Relaxed structures: In0.125Al0.375Ga0.5As0.5625P0.4375/In0.25Al0.75P on In0.25Al0.75P(001)

Each layer is strained to the substrate's lattice, and an alloy is one quasirandom cell.

Bulk In0.125Al0.375Ga0.5As0.5625P0.4375, strained in its (001) plane (6 Al, 9 As, 8 Ga, 2 In and 7 P atoms), relaxed in r2SCAN+rVV10:
32
Lattice="7.8758 0 0 0 7.8758 0 0 0 11.3269" pbc="T T T"
Ga 3.885 0.035 0.705
Ga 0.05 0.087 0.657
Al 0.047 3.863 0.675
Ga 3.893 3.904 0.718
P 1.954 0.109 2.06
As 5.919 0.104 2.06
P 1.957 3.826 2.066
As 5.92 3.831 2.06
Ga 1.97 1.965 3.531
In 1.927 5.909 3.486
Ga 5.904 1.975 3.614
In 5.951 5.901 3.577
P 0.022 1.977 4.938
P 3.916 1.977 4.941
P 0.032 5.898 5.127
As 3.91 5.899 5.125
Al 0.01 0.04 6.33
Ga 3.929 0.091 6.387
Al 3.887 3.849 6.421
Al 0.049 3.898 6.373
As 1.95 0.025 7.792
As 5.926 0.026 7.788
P 1.953 3.905 7.79
As 5.92 3.912 7.784
Ga 1.921 2.005 9.192
Ga 5.957 1.971 9.244
Al 1.966 5.861 9.153
Al 5.907 5.904 9.209
P 0.021 1.982 10.584
As 3.919 1.976 10.581
As 0.021 5.903 10.633
As 3.915 5.9 10.631

A superlattice of the two layers (24 Al, 12 As, 13 Ga, 11 In and 36 P atoms), relaxed in r2SCAN:
96
Lattice="7.8758 0 0 0 7.8758 0 0 0 33.6656" pbc="T T T"
Ga 3.929 0.045 0.724
Ga 0.005 0.06 0.701
Al 0.016 3.893 0.7
Ga 3.93 3.898 0.759
P 1.96 0.109 2.04
As 5.913 0.102 2.138
P 1.956 3.828 2.053
As 5.93 3.831 2.129
Ga 1.966 1.964 3.52
In 1.939 5.911 3.478
In 5.945 5.896 3.635
Ga 5.909 1.977 3.667
P 0.038 1.977 4.956
P 3.902 1.981 4.955
P 0.054 5.897 5.136
As 3.893 5.898 5.151
Al 0.018 0.036 6.336
Ga 3.92 0.096 6.399
Al 3.88 3.847 6.438
Al 0.058 3.9 6.383
As 1.946 0.024 7.8
As 5.929 0.025 7.784
P 1.951 3.905 7.804
As 5.924 3.912 7.788
Ga 1.917 2.003 9.194
Ga 5.963 1.966 9.243
Al 1.964 5.864 9.155
Al 5.911 5.908 9.209
P 0.026 1.982 10.589
As 3.917 1.967 10.568
As 0.024 5.908 10.635
As 3.913 5.911 10.619
Ga 3.877 0.037 12.034
Ga 0.061 0.088 11.993
Al 0.054 3.867 12
Ga 3.886 3.906 12.008
As 5.903 3.832 13.341
P 1.958 0.105 13.413
As 5.917 0.107 13.368
P 1.976 3.833 13.379
In 1.952 5.892 14.837
Ga 1.988 1.988 14.861
Ga 5.888 1.988 14.896
In 5.93 5.893 14.858
P 7.871 2.066 16.187
P 3.945 1.972 16.279
P -0.001 5.803 16.394
As 3.945 5.914 16.474
In 7.84 0.052 17.71
Al 3.964 3.853 17.746
Al 7.846 3.882 17.709
Al 3.971 0.092 17.751
P 1.958 3.885 18.983
P 2.058 0.038 19.074
P 5.913 3.889 19.144
P 5.817 0.037 19.233
In 1.982 5.879 20.521
Al 5.891 5.886 20.492
In 1.971 1.987 20.617
Al 5.898 1.981 20.59
P 7.759 5.903 21.944
P 4.041 1.975 22.046
P 7.768 1.968 22.038
P 4.054 5.893 21.965
Al 3.982 3.961 23.316
Al 7.823 3.964 23.318
Al 3.985 7.847 23.319
Al 7.826 7.845 23.32
P 1.975 4.039 24.565
P 1.969 7.773 24.588
P 5.891 3.942 24.7
P 5.905 7.869 24.722
In 1.99 1.981 26.038
Al 5.889 1.982 26.037
Al 1.987 5.892 26.026
Al 5.892 5.892 26.035
P 7.864 5.809 27.323
P 7.762 2.065 27.428
P 3.956 5.907 27.407
P 4.056 1.967 27.513
Al 3.99 3.966 28.797
Al 7.818 3.968 28.798
Al 3.995 7.847 28.801
In 7.807 7.844 28.808
P 1.966 3.964 30.009
P 2.067 7.854 30.103
P 5.901 3.976 30.249
P 5.794 7.845 30.345
In 1.993 1.995 31.557
Al 5.885 1.99 31.598
In 1.986 5.884 31.636
Al 5.887 5.891 31.695
P 4.021 1.992 33.037
P 7.795 1.978 32.981
P 4.014 5.89 33.139
P 7.798 5.91 33.101
